Relaxed structures from a DFT study of H2 adsorbed on Ru(0001) precovered with 1.3 chd per nm²

They can include metastable forms and reference structures, such as a clean host or a free molecule. Learned potentials proposed many of the starting structures, and made any amorphous part.

A slab (C12H18Ru100), relaxed in rev-vdW-DF2 with the first 50 atoms held:
130
Lattice="13.5531 0 0 -6.7765 11.7373 0 0 0 25" pbc="T T F"
Ru 0 1.565 6
Ru 2.711 1.565 6
Ru 5.421 1.565 6
Ru 8.132 1.565 6
Ru 10.842 1.565 6
Ru -1.355 3.912 6
Ru 1.355 3.912 6
Ru 4.066 3.912 6
Ru 6.777 3.912 6
Ru 9.487 3.912 6
Ru -2.711 6.26 6
Ru 0 6.26 6
Ru 2.711 6.26 6
Ru 5.421 6.26 6
Ru 8.132 6.26 6
Ru -4.066 8.607 6
Ru -1.355 8.607 6
Ru 1.355 8.607 6
Ru 4.066 8.607 6
Ru 6.776 8.607 6
Ru -5.421 10.955 6
Ru -2.711 10.955 6
Ru 0 10.955 6
Ru 2.711 10.955 6
Ru 5.421 10.955 6
Ru 1.355 0.782 8.138
Ru 4.066 0.782 8.138
Ru 6.777 0.782 8.138
Ru 9.487 0.782 8.138
Ru 12.198 0.782 8.138
Ru 0 3.13 8.138
Ru 2.711 3.13 8.138
Ru 5.421 3.13 8.138
Ru 8.132 3.13 8.138
Ru 10.843 3.13 8.138
Ru -1.355 5.477 8.138
Ru 1.355 5.477 8.138
Ru 4.066 5.477 8.138
Ru 6.777 5.477 8.138
Ru 9.487 5.477 8.138
Ru -2.711 7.825 8.138
Ru 0 7.825 8.138
Ru 2.711 7.825 8.138
Ru 5.421 7.825 8.138
Ru 8.132 7.825 8.138
Ru -4.066 10.172 8.138
Ru -1.355 10.172 8.138
Ru 1.355 10.172 8.138
Ru 4.066 10.172 8.138
Ru 6.777 10.172 8.138
Ru 5.416 10.955 10.248
Ru 0.017 1.56 10.278
Ru 2.706 1.563 10.275
Ru 5.423 1.569 10.273
Ru 8.134 1.57 10.28
Ru 10.832 1.568 10.28
Ru -1.355 3.909 10.259
Ru 1.352 3.916 10.26
Ru 4.067 3.915 10.277
Ru 6.782 3.919 10.26
Ru 9.495 3.92 10.263
Ru -2.708 6.253 10.283
Ru -0.008 6.26 10.282
Ru 2.709 6.259 10.278
Ru 5.414 6.261 10.276
Ru 8.134 6.264 10.28
Ru -4.073 8.617 10.275
Ru -1.348 8.608 10.278
Ru 1.348 8.605 10.28
Ru 4.065 8.613 10.267
Ru 6.772 8.618 10.286
Ru -5.418 10.947 10.262
Ru -2.71 10.959 10.271
Ru 0.001 10.957 10.275
Ru 2.71 10.957 10.278
Ru 4.123 0.815 12.322
Ru 6.785 0.784 12.341
Ru 9.463 0.791 12.334
Ru 12.172 0.789 12.325
Ru 0.046 3.133 12.313
Ru 5.431 3.135 12.336
Ru 8.114 3.121 12.327
Ru 10.85 3.124 12.342
Ru 2.729 3.155 12.331
Ru 1.379 5.475 12.335
Ru 4.064 5.478 12.345
Ru 6.738 5.474 12.329
Ru 0.03 7.848 12.34
Ru 2.71 7.823 12.338
Ru 5.406 7.798 12.331
Ru 8.087 7.806 12.317
Ru -2.693 7.865 12.336
Ru -4.022 10.194 12.347
Ru -1.334 10.198 12.332
Ru 1.357 10.175 12.343
Ru 4.037 10.159 12.324
Ru 1.404 0.8 12.443
Ru -1.326 5.461 12.432
Ru 9.459 5.537 12.462
Ru 6.74 10.15 12.461
H 11.903 0.92 14.2
H -2.708 8.179 14.203
C -2.427 4.511 14.376
C -5.036 11.229 14.354
H 11.304 3.423 14.519
C 9.756 4.966 14.535
C 7.469 10.22 14.508
H -3.988 10.889 14.51
C 1.447 0.881 14.618
C -1.324 5.415 14.607
C 9.487 6.372 14.558
C 6.1 10.626 14.567
H 2.298 1.502 14.918
H 9.001 4.245 14.861
H -0.379 4.945 14.904
H 8.483 6.653 14.895
C -2.961 7.335 14.949
H 7.759 9.229 14.87
H 5.39 9.872 14.919
C 12.532 0.315 14.952
H -0.075 2.232 15.334
H -0.827 7.391 15.33
C 0.177 1.16 15.391
C -1.657 6.668 15.389
H 11.776 0.279 15.759
H -3.341 7.985 15.76
H 0.378 0.942 16.46
H -1.759 6.383 16.456
H -5.16 10.648 18.01
H -5.783 10.372 18.327

A slab (C12H16Ru100), relaxed in rev-vdW-DF2 with the first 50 atoms held:
128
Lattice="13.5531 0 0 -6.7765 11.7373 0 0 0 25" pbc="T T F"
Ru 0 1.565 6
Ru 2.711 1.565 6
Ru 5.421 1.565 6
Ru 8.132 1.565 6
Ru 10.842 1.565 6
Ru -1.355 3.912 6
Ru 1.355 3.912 6
Ru 4.066 3.912 6
Ru 6.777 3.912 6
Ru 9.487 3.912 6
Ru -2.711 6.26 6
Ru 0 6.26 6
Ru 2.711 6.26 6
Ru 5.421 6.26 6
Ru 8.132 6.26 6
Ru -4.066 8.607 6
Ru -1.355 8.607 6
Ru 1.355 8.607 6
Ru 4.066 8.607 6
Ru 6.776 8.607 6
Ru -5.421 10.955 6
Ru -2.711 10.955 6
Ru 0 10.955 6
Ru 2.711 10.955 6
Ru 5.421 10.955 6
Ru 1.355 0.782 8.138
Ru 4.066 0.782 8.138
Ru 6.777 0.782 8.138
Ru 9.487 0.782 8.138
Ru 12.198 0.782 8.138
Ru 0 3.13 8.138
Ru 2.711 3.13 8.138
Ru 5.421 3.13 8.138
Ru 8.132 3.13 8.138
Ru 10.843 3.13 8.138
Ru -1.355 5.477 8.138
Ru 1.355 5.477 8.138
Ru 4.066 5.477 8.138
Ru 6.777 5.477 8.138
Ru 9.487 5.477 8.138
Ru -2.711 7.825 8.138
Ru 0 7.825 8.138
Ru 2.711 7.825 8.138
Ru 5.421 7.825 8.138
Ru 8.132 7.825 8.138
Ru -4.066 10.172 8.138
Ru -1.355 10.172 8.138
Ru 1.355 10.172 8.138
Ru 4.066 10.172 8.138
Ru 6.777 10.172 8.138
Ru 6.778 3.917 10.248
Ru -0.004 1.552 10.278
Ru 2.71 1.563 10.283
Ru 5.417 1.571 10.263
Ru 8.115 1.556 10.282
Ru 10.839 1.567 10.28
Ru -1.355 3.925 10.284
Ru 1.362 3.91 10.252
Ru 4.073 3.912 10.264
Ru 9.498 3.915 10.27
Ru -2.71 6.25 10.277
Ru 0.008 6.261 10.256
Ru 2.704 6.254 10.276
Ru 5.423 6.256 10.27
Ru 8.124 6.259 10.282
Ru -4.074 8.608 10.271
Ru -1.355 8.605 10.277
Ru 1.354 8.606 10.287
Ru 4.064 8.607 10.28
Ru 6.775 8.614 10.267
Ru -5.43 10.957 10.271
Ru -2.714 10.96 10.275
Ru 0.002 10.966 10.273
Ru 2.708 10.957 10.271
Ru 5.42 10.952 10.277
Ru 1.366 0.761 12.335
Ru 9.516 0.771 12.331
Ru 12.18 0.769 12.339
Ru 0.009 3.095 12.335
Ru 2.708 3.132 12.31
Ru 10.84 3.108 12.325
Ru 8.156 3.151 12.338
Ru 4.081 5.503 12.317
Ru 6.773 5.506 12.33
Ru 9.469 5.501 12.328
Ru 2.751 7.836 12.334
Ru 5.42 7.825 12.336
Ru 8.127 7.822 12.335
Ru -2.774 7.856 12.319
Ru -1.367 10.118 12.314
Ru 1.368 10.144 12.337
Ru -4.066 10.17 12.334
Ru 4.056 10.173 12.343
Ru 6.774 10.173 12.341
Ru 4.036 0.748 12.354
Ru 6.771 0.728 12.435
Ru -1.393 5.506 12.431
Ru -0.026 7.861 12.351
Ru 5.416 3.176 12.47
Ru 1.403 5.456 12.466
H 0.014 2.797 14.206
H 8.482 3.244 14.189
C -0.424 6.454 14.341
C 5.477 1.105 14.352
H 4.638 0.391 14.505
C 5.165 2.523 14.523
C 0.97 6.049 14.512
H -0.648 7.533 14.495
C 6.816 0.63 14.605
C 6.226 3.48 14.559
C 1.299 4.659 14.569
C -1.487 5.51 14.602
H 4.172 2.781 14.902
C 7.625 3.026 14.932
C 0.229 3.652 14.949
H 2.303 4.425 14.935
H 5.962 4.481 14.911
H -2.446 5.946 14.902
H 1.68 6.798 14.871
H 0.128 11.316 14.9
H 8.774 1.224 15.296
H -1.901 3.51 15.311
C 7.728 1.565 15.371
C -1.103 4.269 15.379
H 7.99 3.69 15.738
H 0.629 3.016 15.761
H 7.449 1.504 16.443
H -1.024 4.552 16.449
